Relaxed surfaces of Zr8O2N3 (C2/m)

Miller indices refer to the conventional cell with roughly a = 11.2 Å, b = 6.4 Å, c = 5.7 Å, beta = 110.5°. A slab's termination, or an adsorbate's site, needn't be the most stable one. Unless it was free, the lattice is the bulk crystal's, which may come from another functional.

A (20-1) slab (9 N, 6 O and 24 Zr atoms), relaxed in r2SCAN with the first 13 atoms held:
39
Lattice="6.4546 0 0 -3.2273 6.4441 0 0 0 26.7296" pbc="T T F"
Zr 3.227 0.093 12.148
N 1.55 1.628 12.206
N 4.905 1.628 12.206
Zr 0 3.238 12.156
Zr 0 0.017 12.256
Zr 3.227 3.162 12.264
N 0 0 14.531
Zr 1.608 1.579 14.491
Zr 4.847 1.579 14.491
O 0 3.217 14.48
O 3.227 3.227 14.581
Zr -1.619 4.865 14.57
Zr 1.619 4.865 14.57
N -1.581 4.885 7.444
N 1.581 4.885 7.444
Zr 3.227 3.366 7.541
Zr 0 3.346 7.677
Zr 0 6.441 7.654
Zr 3.227 6.379 7.68
Zr -1.641 4.829 9.844
Zr 1.641 4.829 9.844
O 0 6.439 9.847
O 0 0.067 9.921
Zr 1.616 1.696 9.906
Zr 4.839 1.696 9.906
N 0 3.266 9.899
N -1.652 4.796 16.822
N 1.652 4.796 16.822
Zr 3.227 6.426 16.813
Zr 0 3.207 16.859
Zr 3.227 3.155 16.866
Zr 0 6.401 16.924
Zr -1.662 4.748 19.003
Zr 1.662 4.748 19.003
Zr 1.655 1.566 19.088
Zr 4.8 1.566 19.088
N 3.227 3.19 19.291
O 0 6.337 19.331
O 3.227 6.384 19.327

A (221) slab (15 N, 10 O and 40 Zr atoms), relaxed in r2SCAN:
65
Lattice="6.4957 0 0 0.2501 13.0543 0 0 0 24.2284" pbc="T T F"
O 0.156 6.577 7.343
N 3.404 6.572 7.365
N 3.472 9.816 7.418
O 0.25 12.965 7.411
N 3.562 13.004 7.449
Zr 1.715 1.556 7.593
Zr 4.967 8.14 7.556
Zr 1.876 8.174 7.601
Zr 5.046 11.383 7.638
Zr 4.915 1.53 7.695
Zr 1.771 5.041 7.671
Zr 5.001 5.041 7.661
Zr 1.964 11.444 7.681
Zr 0.019 0.008 9.797
Zr 3.264 0.081 9.842
Zr 0.062 3.248 9.818
Zr 3.389 3.274 9.803
Zr 0.139 6.521 9.801
Zr 3.384 6.519 9.764
Zr 0.214 9.792 9.817
Zr 3.527 9.751 9.822
N 5.086 11.47 9.77
N 4.947 1.646 9.87
O 1.751 4.874 9.903
N 5.004 4.877 9.874
O 1.914 11.433 9.861
Zr 5.133 11.346 11.993
Zr 5.002 1.641 12.088
N 0.078 3.309 12.074
O 3.395 3.323 12.097
Zr 5.051 4.958 12.09
N 0.168 6.549 12.114
Zr 1.781 8.139 12.139
Zr 5.132 8.163 12.074
O 3.437 9.774 12.132
Zr 1.83 11.456 12.141
Zr 1.699 1.751 12.235
Zr 1.7 4.934 12.155
N 0.259 9.789 12.154
O 5.081 8.223 14.325
Zr 0.067 0.035 14.432
O 4.918 1.664 14.368
Zr 0.122 3.305 14.411
Zr 3.305 3.346 14.407
Zr 0.197 6.576 14.427
N 1.828 8.22 14.354
Zr 0.274 9.849 14.411
Zr 3.443 9.823 14.426
N 1.885 11.451 14.358
Zr 3.568 13.017 14.386
N 1.746 1.627 14.458
Zr 3.448 6.578 14.464
Zr 4.868 1.653 16.547
Zr 1.917 11.567 16.534
Zr 1.786 1.714 16.591
Zr 4.956 4.923 16.628
Zr 1.831 8.056 16.567
Zr 5.061 8.056 16.557
Zr 5.117 11.541 16.636
Zr 1.865 4.957 16.673
O 0.086 0.132 16.817
N 3.27 0.093 16.779
N 3.36 3.281 16.811
O 0.181 6.52 16.885
N 3.428 6.525 16.864

A (100) slab (6 N, 4 O and 16 Zr atoms), relaxed in r2SCAN:
26
Lattice="5.6748 0 0 0 6.4546 0 0 0 25.6231" pbc="T T F"
O 5.483 0 7.771
Zr 1.588 0 8.799
Zr 4.652 1.638 8.825
Zr 4.652 4.817 8.825
Zr 1.838 3.227 8.992
N 0.83 1.624 10.146
N 0.83 4.831 10.146
N 3.678 3.227 10.155
Zr 2.727 1.605 11.436
Zr 5.544 3.227 11.43
Zr 2.727 4.849 11.436
Zr 0.013 0 11.476
O 1.878 0 12.841
O 1.818 3.227 12.782
Zr 3.684 3.227 14.147
Zr 3.827 0 14.193
Zr 0.97 1.622 14.187
Zr 0.97 4.832 14.187
N 0.018 0 15.468
N 2.866 1.603 15.477
N 2.866 4.851 15.477
Zr 1.859 0 16.631
Zr 4.719 1.589 16.798
Zr 2.108 3.227 16.824
Zr 4.719 4.865 16.798
O 3.889 3.227 17.853

A (111) slab (9 N, 6 O and 24 Zr atoms), relaxed in r2SCAN:
39
Lattice="6.4957 0 0 -1.4784 8.4664 0 0 0 24.7128" pbc="T T F"
Zr 1.775 8.115 7.733
N 1.676 1.171 7.821
O 4.924 1.222 7.782
Zr -1.415 8.127 7.773
Zr 3.245 2.568 8.439
Zr 0.133 2.587 8.488
N 1.75 4.169 8.757
Zr 0.246 5.655 9.24
Zr 3.322 5.626 9.276
N 1.802 7.202 9.716
O 5.039 7.183 9.708
Zr 1.67 0.389 10.124
Zr 4.893 0.38 10.151
Zr 1.775 3.514 11.064
Zr 4.999 3.543 11.092
O 0.17 5.144 11.433
N 3.367 5.116 11.42
Zr 4.987 6.646 11.89
Zr 1.838 6.684 11.877
N 3.457 8.211 12.356
Zr 0.058 1.271 12.835
Zr 3.405 1.31 12.823
O 1.727 2.812 13.28
N 5.026 2.839 13.293
Zr 0.121 4.442 13.648
Zr 3.393 4.413 13.621
Zr 0.226 7.567 14.589
Zr 3.499 7.576 14.562
N 0.095 0.754 14.997
O 3.353 0.773 15.005
Zr 5.07 2.33 15.437
Zr 1.651 2.301 15.473
N 0.147 3.787 15.956
Zr 1.764 5.369 16.224
Zr 5.148 5.387 16.274
O 3.469 6.734 16.931
N 0.221 6.784 16.892
Zr 1.833 8.296 16.94
Zr -1.356 8.307 16.98
